FrLiCuPo2 (I-4m2)

This crystal was built from FrLiZnPo2 (I-4m2; itself a constructed crystal) by replacing Zn by Cu.

r2SCAN: meta-GGA DFT (our DFT code), gave the structure
HSE06: hybrid DFT (our DFT code), relaxed for itself
PBEsol: plane-wave DFT (our DFT code), relaxed for itself
r2SCAN+D3(BJ)-ATM+SOC: meta-GGA DFT (our DFT code), relaxed for itself

Computing times, on virtual CPUs of a shared AMD EPYC server
Method | k-points | One run
r2SCAN (our DFT code) | 8×8×8 | 2.9 min on 1 CPU
r2SCAN (VASP) | 8×8×8 | not given
PBEsol (our DFT code) | 8×8×8 | 2 min on 1 CPU
r2SCAN+D3(BJ)-ATM+SOC (our DFT code) | 8×8×8 | 3.6 min on 4 CPUs
HSE06 (our DFT code) | 7×7×7 | 2.8 min on 12 CPUs
One run is the wall time to compute the 5-atom cell from scratch, at fixed geometry with those k-points, plus any analysis of its bands, orbitals and charges, which differs between methods.

Spin-orbit coupling splits the 6p bands of Po by 2 eV or more, so the gaps, masses and densities of states of a method without it are rough. HSE06 tends to make a metal's bands too wide and its moments too large, so a GGA is often nearer to measurement. The density of states is a broadened average over interpolated bands, and can be 20% or more from the value at the Fermi level itself.

The crystal is tetragonal (I-4m2). Its primitive cell in extended XYZ format, in Å:
5
Lattice="-4.4291 0 0 0 4.4291 0 2.2146 -2.2146 -8.3991" pbc="T T T"
Li 0 2.215 -4.2
Cu -2.215 0 -4.2
Po -2.215 2.215 -2.558
Po 0 0 -5.841
Fr 0 0 0

Property | r2SCAN | HSE06 | PBEsol | r2SCAN+D3(BJ)-ATM+SOC
Formation energy (eV/atom) | −0.595 | −0.580 | −0.449 | −0.573
Volume per atom (Å³) | 32.95 | 32.91 | 31.05 | 32.30
Bulk modulus (GPa) | n/a | n/a | 23 | n/a
Density of states at E_F (states/eV per atom) | 0.50 | 0.34 | 0.44 | 0.43
Shear modulus (GPa) | n/a | n/a | 10 | n/a
Debye temperature from elasticity (K) | n/a | n/a | 121 | n/a
Highest phonon at Γ (cm⁻¹) | 326 | n/a | 343 | n/a

It has no band gap in r2SCAN. It has none in HSE06 either. OFR2 in the program VASP has no result, as it failed a test of convergence.

At 0 K, r2SCAN finds no imaginary vibration at the zone centre, though HSE06 finds almost no stiffness against one strain.